Relaxed surfaces of Mg2Ga2O5 (R3m)

Miller indices refer to the conventional cell with roughly a = 3.2 Å, c = 33.4 Å. A slab's termination, or an adsorbate's site, needn't be the most stable one. Unless it was free, the lattice is the bulk crystal's, which may come from another functional.

A (11-20) slab with H added as an adsorbate (10 Ga, 1 H, 10 Mg and 25 O atoms, net moment 1 μB), relaxed in r2SCAN with the first 27 atoms held:
46
Lattice="5.5545 0 0 1.8515 10.9842 0 0 0 20.7338" pbc="T T F"
O 3.733 0.796 5.709
O 5.701 2.883 5.707
O 3.544 4.467 5.698
Ga 3.861 2.644 5.839
Mg 5.403 5.073 5.89
Mg 7.299 10.901 5.906
O 2.118 8.988 6.043
O 5.278 7.089 6.152
Ga 3.721 8.086 6.41
Mg 2.778 0.268 7.409
O 0.864 0.687 7.378
Ga 0.919 2.675 7.38
Mg 2.77 5.059 7.438
O 2.807 2.598 7.481
O 0.885 4.658 7.497
Ga 6.489 8.077 7.542
O 4.696 9.22 7.595
O 2.744 7.062 7.678
Mg 0.032 0.173 9.117
O 3.691 0.671 9.117
Ga 3.742 2.628 9.117
O 5.638 2.568 9.117
O 3.712 4.572 9.117
Mg 5.551 5.236 9.117
O 5.542 7.226 9.117
Ga 3.701 8.188 9.117
O 1.914 9.127 9.117
Ga 6.514 8.135 10.604
O 4.618 9.168 10.61
O 2.826 2.683 10.745
O 2.785 7.139 10.671
Mg 2.797 0.172 10.845
O 0.924 0.68 10.782
Ga 0.948 2.646 10.812
O 0.892 4.6 10.758
Mg 2.78 5.096 10.801
O 5.581 7.069 12.007
Ga 3.931 8.01 11.987
O 7.133 9.395 12.084
Mg 5.475 5.146 12.326
Mg 5.445 0.407 12.383
Ga 3.802 2.695 12.395
O 5.683 2.589 12.5
O 3.648 4.522 12.534
O 3.563 0.882 12.587
H 6.723 8.904 12.809

A (11-20) slab with H added as an adsorbate (10 Ga, 1 H, 10 Mg and 25 O atoms), relaxed in r2SCAN with the first 27 atoms held:
46
Lattice="5.5545 0 0 1.8515 10.9842 0 0 0 20.7338" pbc="T T F"
O 3.733 0.796 5.709
O 5.701 2.883 5.707
O 3.544 4.467 5.698
Ga 3.861 2.644 5.839
Mg 5.403 5.073 5.89
Mg 7.299 10.901 5.906
O 2.118 8.988 6.043
O 5.278 7.089 6.152
Ga 3.721 8.086 6.41
Mg 2.778 0.268 7.409
O 0.864 0.687 7.378
Ga 0.919 2.675 7.38
Mg 2.77 5.059 7.438
O 2.807 2.598 7.481
O 0.885 4.658 7.497
Ga 6.489 8.077 7.542
O 4.696 9.22 7.595
O 2.744 7.062 7.678
Mg 0.032 0.173 9.117
O 3.691 0.671 9.117
Ga 3.742 2.628 9.117
O 5.638 2.568 9.117
O 3.712 4.572 9.117
Mg 5.551 5.236 9.117
O 5.542 7.226 9.117
Ga 3.701 8.188 9.117
O 1.914 9.127 9.117
O 2.767 7.039 10.495
O 4.668 9.161 10.595
O 0.863 4.656 10.733
Mg 2.728 5.053 10.732
Ga 6.529 8.028 10.669
Mg 2.787 0.143 10.775
O 0.902 0.698 10.874
Ga 0.886 2.67 10.889
O 2.824 2.721 10.853
Ga 3.772 7.995 11.806
O 5.377 7.092 12.063
O 2.191 8.868 12.222
Mg 5.378 5.088 12.305
Mg 1.827 10.742 12.286
O 3.786 0.495 12.422
O 5.438 3.006 12.456
Ga 3.704 2.341 12.587
O 3.435 5.014 12.593
H 2.989 5.324 13.381

A (11-20) slab with H added as an adsorbate (10 Ga, 1 H, 10 Mg and 25 O atoms, net moment 1 μB), relaxed in r2SCAN with the first 27 atoms held:
46
Lattice="5.5545 0 0 1.8515 10.9842 0 0 0 20.7338" pbc="T T F"
O 3.733 0.796 5.709
O 5.701 2.883 5.707
O 3.544 4.467 5.698
Ga 3.861 2.644 5.839
Mg 5.403 5.073 5.89
Mg 7.299 10.901 5.906
O 2.118 8.988 6.043
O 5.278 7.089 6.152
Ga 3.721 8.086 6.41
Mg 2.778 0.268 7.409
O 0.864 0.687 7.378
Ga 0.919 2.675 7.38
Mg 2.77 5.059 7.438
O 2.807 2.598 7.481
O 0.885 4.658 7.497
Ga 6.489 8.077 7.542
O 4.696 9.22 7.595
O 2.744 7.062 7.678
Mg 0.032 0.173 9.117
O 3.691 0.671 9.117
Ga 3.742 2.628 9.117
O 5.638 2.568 9.117
O 3.712 4.572 9.117
Mg 5.551 5.236 9.117
O 5.542 7.226 9.117
Ga 3.701 8.188 9.117
O 1.914 9.127 9.117
O 2.771 7.032 10.466
O 4.647 9.148 10.592
O 0.875 4.65 10.73
Mg 2.741 5.057 10.74
Ga 6.533 8.014 10.666
Mg 2.786 0.117 10.765
O 0.91 0.703 10.874
Ga 0.888 2.677 10.886
O 2.829 2.722 10.871
Ga 3.766 7.945 11.809
O 5.4 7.095 12.026
O 2.196 8.842 12.211
Mg 5.379 5.11 12.296
Mg 1.841 10.704 12.262
O 3.805 0.451 12.398
O 5.415 3.017 12.435
Ga 3.716 2.276 12.597
O 3.436 5.257 12.597
H 3.065 4.67 13.265

A (11-20) slab (10 Ga, 10 Mg and 25 O atoms), relaxed in r2SCAN with the first 27 atoms held:
45
Lattice="5.5545 0 0 1.8515 10.9842 0 0 0 20.7338" pbc="T T F"
O 3.733 0.796 5.709
O 5.701 2.883 5.707
O 3.544 4.467 5.698
Ga 3.861 2.644 5.839
Mg 5.403 5.073 5.89
Mg 7.299 10.901 5.906
O 2.118 8.988 6.043
O 5.278 7.089 6.152
Ga 3.721 8.086 6.41
Mg 2.778 0.268 7.409
O 0.864 0.687 7.378
Ga 0.919 2.675 7.38
Mg 2.77 5.059 7.438
O 2.807 2.598 7.481
O 0.885 4.658 7.497
Ga 6.489 8.077 7.542
O 4.696 9.22 7.595
O 2.744 7.062 7.678
Mg 0.032 0.173 9.117
O 3.691 0.671 9.117
Ga 3.742 2.628 9.117
O 5.638 2.568 9.117
O 3.712 4.572 9.117
Mg 5.551 5.236 9.117
O 5.542 7.226 9.117
Ga 3.701 8.188 9.117
O 1.914 9.127 9.117
O 2.744 7.063 10.556
O 4.697 9.22 10.639
O 0.885 4.658 10.737
Ga 6.489 8.077 10.692
Mg 2.778 0.268 10.825
O 2.807 2.597 10.753
Mg 2.77 5.059 10.796
O 0.864 0.686 10.855
Ga 0.919 2.675 10.854
Ga 3.721 8.086 11.824
O 5.278 7.089 12.081
O 2.119 8.989 12.19
Mg 5.403 5.073 12.344
Mg 7.3 10.902 12.329
Ga 3.861 2.643 12.395
O 3.733 0.795 12.525
O 5.701 2.882 12.527
O 3.544 4.466 12.536
